Relaxed structures: P63/mmc Ta2AlC(0001) on I4/mmm SrGa4(101)

12 cells of Ta2AlC(0001) on 4 of SrGa4(101), with [11-20] along [11-1]; the film is strained by +3.3% and +0.4% in the plane and −1.3% along its normal. The learned potential PET-MAD placed the film on the substrate, for up to three pairs of terminations. DFT then relaxed up to 6 Å on each side of the interface, with the rest of the substrate held and the rest of the film rigid, and the same atoms of each slab alone.

The interface (24 Al, 24 C, 48 Ga, 12 Sr and 48 Ta atoms), relaxed in r2SCAN+rVV10:
156
Lattice="-2.2026 5.7591 0 -15.4182 -5.7591 0 0 0 38.4" pbc="T T F"
Sr -15.422 0.564 6.979
Sr -11.016 0.564 6.979
Sr -6.611 0.564 6.979
Sr -2.206 0.564 6.979
Ga -13.218 -1.826 7.524
Ga -8.812 -1.826 7.524
Ga -6.61 3.933 7.524
Ga -2.205 3.933 7.524
Ga -15.42 -3.034 8.206
Ga -11.014 -3.034 8.206
Ga -8.812 2.725 8.206
Ga -4.407 2.725 8.206
Ga -15.421 -5.431 9.277
Ga -13.218 0.328 9.277
Ga -8.813 0.328 9.277
Ga -4.408 0.328 9.277
Ga -15.423 -1.003 9.827
Ga -11.018 -1.003 9.827
Ga -6.612 -1.003 9.827
Ga -4.41 4.756 9.827
Sr -13.218 -3.391 10.821
Sr -11.016 2.369 10.821
Sr -6.61 2.369 10.821
Sr -2.205 2.369 10.821
Ga -13.216 -0.069 11.866
Ga -8.811 -0.069 11.866
Ga -4.406 -0.069 11.866
Ga -2.203 5.69 11.866
Ga -15.418 -1.373 12.402
Ga -11.013 -1.373 12.402
Ga -6.608 -1.373 12.402
Ga -4.405 4.386 12.402
Ga -15.392 -3.652 13.335
Ga -10.98 -3.658 13.383
Ga -8.775 2.049 13.423
Ga -4.316 1.972 13.361
Ga -13.238 -4.93 13.752
Ga -2.133 0.647 13.967
Ga -6.521 0.733 14.008
Ga -11.058 0.806 13.993
Sr -13.265 -1.468 14.898
Sr -8.958 -1.389 14.867
Sr -6.498 3.987 14.859
Sr -2.283 3.82 15.047
Ga -15.831 -4.55 15.781
Ga -11.371 -3.785 15.979
Ga -4.689 1.18 16.042
Ga -9.009 2.102 15.981
Ga -15.731 0.25 16.194
Ga -11.448 -1.761 17.72
Ga -3.238 -0.24 17.698
Ga -4.259 2.976 17.735
Ga -13.506 -3.679 17.821
Ga -8.267 -2.327 17.754
Ga -14.804 -1.38 17.808
Ga -6.438 0.133 17.754
Ga -9.465 0.456 17.751
Ga -12.379 0.877 17.776
Ga -1.419 2.12 17.828
Ga -7.395 3.066 17.782
Ta -11.787 -3.485 19.948
Ta -14.995 -3.001 19.94
Ta -6.68 -1.562 19.929
Ta -9.794 -1.125 19.913
Ta -12.917 -0.63 19.938
Ta -16.081 -0.098 19.911
Ta -1.556 0.348 19.909
Ta -4.694 0.868 19.922
Ta -7.795 1.312 19.935
Ta -10.877 1.773 19.927
Ta -2.668 3.291 19.921
Ta -5.778 3.746 19.92
C -13.244 -2.387 21.141
C -16.373 -1.858 21.147
C -4.989 -0.902 21.141
C -8.101 -0.458 21.146
C -11.212 0.001 21.143
C -14.358 0.491 21.115
C -2.964 1.496 21.102
C -6.095 1.972 21.138
C -15.283 -4.754 21.153
C -10.096 -2.87 21.16
C -9.194 2.431 21.156
C -4.086 4.363 21.159
Ta -13.556 -4.137 22.378
Ta -8.407 -2.22 22.389
Ta -11.524 -1.749 22.388
Ta -14.659 -1.252 22.376
Ta -3.283 -0.271 22.375
Ta -6.397 0.2 22.384
Ta -9.51 0.655 22.383
Ta -12.633 1.129 22.38
Ta -1.27 2.123 22.374
Ta -4.385 2.603 22.378
Ta -7.498 3.076 22.384
Ta -2.366 5.006 22.381
Al -11.862 -3.502 24.581
Al -14.983 -3.022 24.581
Al -6.723 -1.582 24.581
Al -9.843 -1.103 24.581
Al -12.964 -0.623 24.581
Al -16.084 -0.143 24.581
Al -1.583 0.337 24.581
Al -4.704 0.817 24.581
Al -7.824 1.297 24.581
Al -10.945 1.777 24.581
Al -2.685 3.217 24.581
Al -5.805 3.697 24.581
Ta -13.565 -4.136 26.784
Ta -8.426 -2.217 26.784
Ta -11.546 -1.737 26.784
Ta -14.667 -1.257 26.784
Ta -3.287 -0.297 26.784
Ta -6.407 0.183 26.784
Ta -9.527 0.663 26.784
Ta -12.648 1.143 26.784
Ta -1.268 2.103 26.784
Ta -4.388 2.582 26.784
Ta -7.508 3.062 26.784
Ta -2.369 4.982 26.784
C -15.277 -4.773 28.024
C -10.137 -2.854 28.024
C -13.258 -2.374 28.024
C -16.378 -1.894 28.024
C -4.998 -0.934 28.024
C -8.118 -0.454 28.024
C -11.239 0.026 28.024
C -14.359 0.506 28.024
C -2.979 1.466 28.024
C -6.099 1.946 28.024
C -9.22 2.426 28.024
C -4.08 4.345 28.024
Ta -11.843 -3.491 29.252
Ta -14.964 -3.011 29.252
Ta -6.704 -1.571 29.252
Ta -9.824 -1.091 29.252
Ta -12.945 -0.611 29.252
Ta -16.065 -0.131 29.252
Ta -1.565 0.349 29.252
Ta -4.685 0.829 29.252
Ta -7.805 1.308 29.252
Ta -10.926 1.788 29.252
Ta -2.666 3.228 29.252
Ta -5.786 3.708 29.252
Al -13.558 -4.123 31.451
Al -8.418 -2.203 31.451
Al -11.539 -1.724 31.451
Al -14.659 -1.244 31.451
Al -3.279 -0.284 31.451
Al -6.399 0.196 31.451
Al -9.52 0.676 31.451
Al -12.64 1.156 31.451
Al -1.26 2.116 31.451
Al -4.38 2.596 31.451
Al -7.501 3.076 31.451
Al -2.361 4.995 31.451

The strained slab of P63/mmc Ta2AlC(0001) alone (24 Al, 24 C and 48 Ta atoms), relaxed in r2SCAN+rVV10:
96
Lattice="-2.2026 5.7591 0 -15.4182 -5.7591 0 0 0 25.6" pbc="T T F"
Ta -11.859 -3.447 7.077
Ta -14.979 -2.967 7.076
Ta -6.719 -1.528 7.076
Ta -9.84 -1.048 7.076
Ta -12.96 -0.568 7.077
Ta -16.08 -0.088 7.077
Ta -1.58 0.392 7.076
Ta -4.7 0.872 7.076
Ta -7.821 1.352 7.077
Ta -10.941 1.832 7.077
Ta -2.681 3.272 7.077
Ta -5.801 3.751 7.077
C -15.294 -4.734 8.24
C -10.154 -2.814 8.24
C -13.275 -2.334 8.24
C -16.395 -1.855 8.24
C -5.015 -0.895 8.24
C -8.135 -0.415 8.24
C -11.255 0.065 8.24
C -14.376 0.545 8.24
C -2.996 1.505 8.24
C -6.116 1.985 8.24
C -9.236 2.465 8.24
C -4.097 4.385 8.24
Ta -13.587 -4.1 9.489
Ta -8.448 -2.18 9.489
Ta -11.568 -1.7 9.489
Ta -14.688 -1.22 9.489
Ta -3.308 -0.26 9.489
Ta -6.429 0.22 9.489
Ta -9.549 0.699 9.489
Ta -12.669 1.179 9.489
Ta -1.289 2.139 9.489
Ta -4.41 2.619 9.489
Ta -7.53 3.099 9.489
Ta -2.391 5.019 9.489
Al -11.89 -3.47 11.7
Al -15.011 -2.99 11.7
Al -6.751 -1.551 11.7
Al -9.871 -1.071 11.7
Al -12.991 -0.591 11.7
Al -16.112 -0.111 11.7
Al -1.611 0.369 11.7
Al -4.732 0.849 11.7
Al -7.852 1.329 11.7
Al -10.972 1.809 11.7
Al -2.713 3.249 11.7
Al -5.833 3.729 11.7
Ta -13.593 -4.105 13.904
Ta -8.454 -2.185 13.904
Ta -11.574 -1.705 13.904
Ta -14.694 -1.225 13.904
Ta -3.314 -0.265 13.904
Ta -6.435 0.215 13.904
Ta -9.555 0.694 13.904
Ta -12.675 1.174 13.904
Ta -1.295 2.134 13.904
Ta -4.416 2.614 13.904
Ta -7.536 3.094 13.904
Ta -2.397 5.014 13.904
C -15.305 -4.741 15.143
C -10.165 -2.822 15.143
C -13.286 -2.342 15.143
C -16.406 -1.862 15.143
C -5.026 -0.902 15.143
C -8.146 -0.422 15.143
C -11.266 0.058 15.143
C -14.387 0.538 15.143
C -3.007 1.498 15.143
C -6.127 1.978 15.143
C -9.247 2.458 15.143
C -4.108 4.377 15.143
Ta -11.871 -3.459 16.371
Ta -14.992 -2.979 16.371
Ta -6.732 -1.539 16.371
Ta -9.852 -1.059 16.371
Ta -12.972 -0.579 16.371
Ta -16.093 -0.099 16.371
Ta -1.592 0.38 16.371
Ta -4.713 0.86 16.371
Ta -7.833 1.34 16.371
Ta -10.953 1.82 16.371
Ta -2.694 3.26 16.371
Ta -5.814 3.74 16.371
Al -13.586 -4.091 18.57
Al -8.446 -2.172 18.57
Al -11.566 -1.692 18.57
Al -14.687 -1.212 18.57
Al -3.307 -0.252 18.57
Al -6.427 0.228 18.57
Al -9.547 0.708 18.57
Al -12.668 1.188 18.57
Al -1.288 2.148 18.57
Al -4.408 2.628 18.57
Al -7.528 3.108 18.57
Al -2.389 5.027 18.57

The interface (24 Al, 24 C, 48 Ga, 12 Sr and 48 Ta atoms), relaxed in r2SCAN+rVV10:
156
Lattice="-2.2026 5.7591 0 -15.4182 -5.7591 0 0 0 38.4" pbc="T T F"
Ga -15.409 -5.728 6.976
Ga -13.207 0.032 6.976
Ga -8.802 0.032 6.976
Ga -4.396 0.032 6.976
Ga -15.406 -1.09 7.203
Ga -11.001 -1.09 7.203
Ga -6.596 -1.09 7.203
Ga -4.394 4.669 7.203
Sr -13.207 -3.447 8.272
Sr -11.005 2.312 8.272
Sr -6.599 2.312 8.272
Sr -2.194 2.312 8.272
Ga -13.223 -0.073 9.543
Ga -8.818 -0.073 9.543
Ga -4.412 -0.073 9.543
Ga -2.21 5.686 9.543
Ga -15.425 -1.413 9.895
Ga -11.02 -1.413 9.895
Ga -6.615 -1.413 9.895
Ga -4.412 4.346 9.895
Ga -15.412 -3.686 10.96
Ga -11.007 -3.686 10.96
Ga -8.805 2.073 10.96
Ga -4.399 2.073 10.96
Ga -15.416 0.726 11.458
Ga -11.01 0.726 11.458
Ga -6.605 0.726 11.458
Ga -2.2 0.726 11.458
Sr -13.216 -1.685 12.506
Sr -8.81 -1.685 12.506
Sr -6.608 4.074 12.506
Sr -2.203 4.074 12.506
Ga -15.453 -4.054 13.54
Ga -8.754 1.556 13.531
Ga -11.03 -4.029 13.565
Ga -4.372 1.646 13.621
Ga -15.451 0.333 13.962
Ga -2.194 0.272 13.965
Ga -11.028 0.351 13.98
Ga -6.553 0.189 14.056
Ga -6.564 -2.181 15.14
Ga -15.479 -1.909 15.174
Ga -11.035 -1.798 15.168
Ga -4.252 3.879 15.2
Ga -13.19 -3.153 15.339
Ga -8.899 -3.259 15.378
Ga -6.385 2.347 15.445
Ga -2.218 2.418 15.442
Sr -15.252 -5.302 16.526
Sr -13.383 0.212 16.497
Sr -8.621 0.104 16.604
Sr -4.448 -0.458 16.714
Ga -13.097 -3.361 17.826
Ga -9.436 -3.255 17.82
Ga -15.59 -1.833 17.803
Ga -11.126 -1.426 17.791
Ga -8.986 3.083 17.807
Ga -3.846 4.151 17.833
Ga -2.491 1.757 17.855
Ga -5.701 2.2 17.889
Ta -11.31 -3.387 19.9
Ta -9.311 -1 19.924
Ta -12.429 -0.486 19.929
Ta -15.557 0.052 19.878
Ta -1.118 0.488 19.914
Ta -4.228 1.01 19.931
Ta -7.351 1.458 19.931
Ta -2.156 3.442 19.91
Ta -14.482 -2.896 19.978
Ta -6.202 -1.342 19.975
Ta -10.356 1.888 19.969
Ta -5.361 3.902 19.997
C -16.201 -3.496 21.133
C -7.9 -2.085 21.143
C -11.025 -1.606 21.14
C -14.157 -1.102 21.112
C -17.265 -0.584 21.129
C -12.109 1.272 21.148
C -3.887 2.776 21.126
C -13.035 -3.984 21.159
C -2.782 -0.09 21.157
C -5.911 0.396 21.182
C -9.007 0.775 21.18
C -7.041 3.223 21.159
Ta -14.768 -4.618 22.384
Ta -9.618 -2.716 22.382
Ta -12.739 -2.223 22.38
Ta -15.873 -1.721 22.375
Ta -4.486 -0.737 22.402
Ta -7.605 -0.3 22.399
Ta -10.714 0.16 22.395
Ta -13.842 0.651 22.374
Ta -2.469 1.665 22.386
Ta -5.598 2.133 22.401
Ta -8.702 2.58 22.403
Ta -3.565 4.533 22.39
Al -11.317 -3.317 24.591
Al -14.438 -2.837 24.591
Al -6.178 -1.397 24.591
Al -9.298 -0.917 24.591
Al -12.419 -0.437 24.591
Al -15.539 0.042 24.591
Al -1.038 0.522 24.591
Al -4.159 1.002 24.591
Al -7.279 1.482 24.591
Al -10.4 1.962 24.591
Al -2.14 3.402 24.591
Al -5.26 3.882 24.591
Ta -14.754 -4.602 26.795
Ta -9.614 -2.683 26.795
Ta -12.735 -2.203 26.795
Ta -15.855 -1.723 26.795
Ta -4.475 -0.763 26.795
Ta -7.595 -0.283 26.795
Ta -10.716 0.197 26.795
Ta -13.836 0.677 26.795
Ta -2.456 1.637 26.795
Ta -5.576 2.117 26.795
Ta -8.697 2.597 26.795
Ta -3.557 4.516 26.795
C -13.042 -3.966 28.034
C -16.163 -3.486 28.034
C -7.903 -2.046 28.034
C -11.023 -1.566 28.034
C -14.144 -1.086 28.034
C -17.264 -0.606 28.034
C -2.764 -0.126 28.034
C -5.884 0.354 28.034
C -9.004 0.834 28.034
C -12.125 1.313 28.034
C -3.865 2.753 28.034
C -6.985 3.233 28.034
Ta -11.336 -3.328 29.262
Ta -14.457 -2.849 29.262
Ta -6.197 -1.409 29.262
Ta -9.317 -0.929 29.262
Ta -12.438 -0.449 29.262
Ta -15.558 0.031 29.262
Ta -1.058 0.511 29.262
Ta -4.178 0.991 29.262
Ta -7.298 1.471 29.262
Ta -10.419 1.951 29.262
Ta -2.159 3.391 29.262
Ta -5.279 3.87 29.262
Al -14.761 -4.616 31.461
Al -9.622 -2.696 31.461
Al -12.742 -2.216 31.461
Al -15.863 -1.736 31.461
Al -4.482 -0.776 31.461
Al -7.603 -0.296 31.461
Al -10.723 0.184 31.461
Al -13.844 0.664 31.461
Al -2.463 1.623 31.461
Al -5.584 2.103 31.461
Al -8.704 2.583 31.461
Al -3.565 4.503 31.461

The interface (24 Al, 24 C, 48 Ga, 12 Sr and 48 Ta atoms), relaxed in r2SCAN+rVV10:
156
Lattice="-2.2026 5.7591 0 -15.4182 -5.7591 0 0 0 38.4" pbc="T T F"
Ga -13.219 -1.779 6.533
Ga -8.814 -1.779 6.533
Ga -6.611 3.98 6.533
Ga -2.206 3.98 6.533
Ga -15.421 -2.922 6.955
Ga -11.015 -2.922 6.955
Ga -8.813 2.837 6.955
Ga -4.408 2.837 6.955
Ga -15.421 -5.308 7.703
Ga -13.219 0.451 7.703
Ga -8.814 0.451 7.703
Ga -4.409 0.451 7.703
Ga -15.421 -0.845 8.523
Ga -11.015 -0.845 8.523
Ga -6.61 -0.845 8.523
Ga -4.407 4.914 8.523
Sr -13.216 -3.394 9.529
Sr -11.014 2.365 9.529
Sr -6.608 2.365 9.529
Sr -2.203 2.365 9.529
Ga -13.216 -0.06 10.425
Ga -8.811 -0.06 10.425
Ga -4.406 -0.06 10.425
Ga -2.203 5.699 10.425
Ga -15.417 -1.349 11.101
Ga -11.012 -1.348 11.101
Ga -6.607 -1.349 11.101
Ga -4.404 4.411 11.101
Ga -15.418 -3.682 12.024
Ga -11.013 -3.682 12.024
Ga -8.81 2.078 12.024
Ga -4.405 2.078 12.024
Ga -15.398 0.749 12.495
Ga -6.578 0.748 12.493
Ga -11.023 0.715 12.693
Ga -2.244 0.732 12.651
Sr -2.213 4.103 13.635
Sr -13.15 -1.777 13.69
Sr -8.797 -1.656 13.738
Sr -6.55 3.974 13.683
Ga -13.034 1.57 14.484
Ga -4.253 1.574 14.5
Ga -15.473 -4.06 14.557
Ga -8.787 1.743 14.621
Ga -15.305 0.466 15.003
Ga -6.467 0.465 15.016
Ga -2.242 0.338 15.452
Ga -10.963 0.549 15.583
Ga -15.395 -1.842 16.078
Ga -6.571 -1.751 16.255
Sr -4.275 3.109 17.212
Sr -15.108 -5.016 17.411
Sr -11.202 -3.426 17.38
Sr -8.216 1.049 17.513
Ga -8.227 -2.238 18.172
Ga -14.008 -1.564 18.159
Ga -4.968 -1.27 18.227
Ga -11.16 -0.17 18.199
Ga -2.837 0.41 18.202
Ga -16.516 -2.195 18.308
Ta -9.656 -1.383 20.318
Ta -4.555 0.553 20.326
Ta -10.747 1.533 20.321
Ta -14.743 -3.345 20.391
Ta -6.548 -1.877 20.385
Ta -12.748 -0.898 20.356
Ta -15.848 -0.426 20.376
Ta -1.361 -0.027 20.4
Ta -2.521 2.867 20.354
Ta -5.629 3.373 20.392
Ta -11.689 -3.811 20.494
Ta -7.62 1.01 20.517
C -13.367 -4.442 21.643
C -8.263 -2.497 21.606
C -11.354 -2.027 21.6
C -14.464 -1.566 21.592
C -3.113 -0.597 21.552
C -6.219 -0.124 21.616
C -9.362 0.373 21.587
C -12.445 0.861 21.601
C -1.081 1.777 21.552
C -4.206 2.268 21.612
C -7.328 2.78 21.617
C -2.146 4.637 21.573
Ta -15.082 -5.092 22.829
Ta -9.936 -3.137 22.84
Ta -16.187 -2.22 22.818
Ta -4.804 -1.226 22.825
Ta -11.044 -0.261 22.82
Ta -2.789 1.151 22.82
Ta -3.881 4.036 22.83
Ta -13.069 -2.664 22.859
Ta -7.947 -0.752 22.854
Ta -14.161 0.192 22.858
Ta -5.901 1.648 22.857
Ta -9.047 2.141 22.85
Al -11.639 -3.78 25.04
Al -14.76 -3.3 25.04
Al -6.5 -1.861 25.04
Al -9.62 -1.381 25.04
Al -12.741 -0.901 25.04
Al -15.861 -0.421 25.04
Al -1.361 0.059 25.04
Al -4.481 0.539 25.04
Al -7.601 1.019 25.04
Al -10.722 1.499 25.04
Al -2.462 2.939 25.04
Al -5.582 3.418 25.04
Ta -15.076 -5.066 27.244
Ta -9.936 -3.146 27.244
Ta -13.057 -2.666 27.244
Ta -16.177 -2.186 27.244
Ta -4.797 -1.226 27.244
Ta -7.917 -0.746 27.244
Ta -11.038 -0.266 27.244
Ta -14.158 0.213 27.244
Ta -2.778 1.173 27.244
Ta -5.898 1.653 27.244
Ta -9.019 2.133 27.244
Ta -3.879 4.053 27.244
C -13.364 -4.429 28.483
C -8.225 -2.509 28.483
C -11.346 -2.029 28.483
C -14.466 -1.55 28.483
C -3.086 -0.59 28.483
C -6.206 -0.11 28.483
C -9.326 0.37 28.483
C -12.447 0.85 28.483
C -1.067 1.81 28.483
C -4.187 2.29 28.483
C -7.307 2.77 28.483
C -2.168 4.69 28.483
Ta -11.659 -3.792 29.711
Ta -14.779 -3.312 29.711
Ta -6.519 -1.872 29.711
Ta -9.639 -1.392 29.711
Ta -12.76 -0.912 29.711
Ta -15.88 -0.432 29.711
Ta -1.38 0.048 29.711
Ta -4.5 0.528 29.711
Ta -7.62 1.007 29.711
Ta -10.741 1.487 29.711
Ta -2.481 2.927 29.711
Ta -5.601 3.407 29.711
Al -15.084 -5.079 31.91
Al -9.944 -3.159 31.91
Al -13.065 -2.679 31.91
Al -16.185 -2.2 31.91
Al -4.805 -1.24 31.91
Al -7.925 -0.76 31.91
Al -11.045 -0.28 31.91
Al -14.166 0.2 31.91
Al -2.786 1.16 31.91
Al -5.906 1.64 31.91
Al -9.026 2.12 31.91
Al -3.887 4.039 31.91
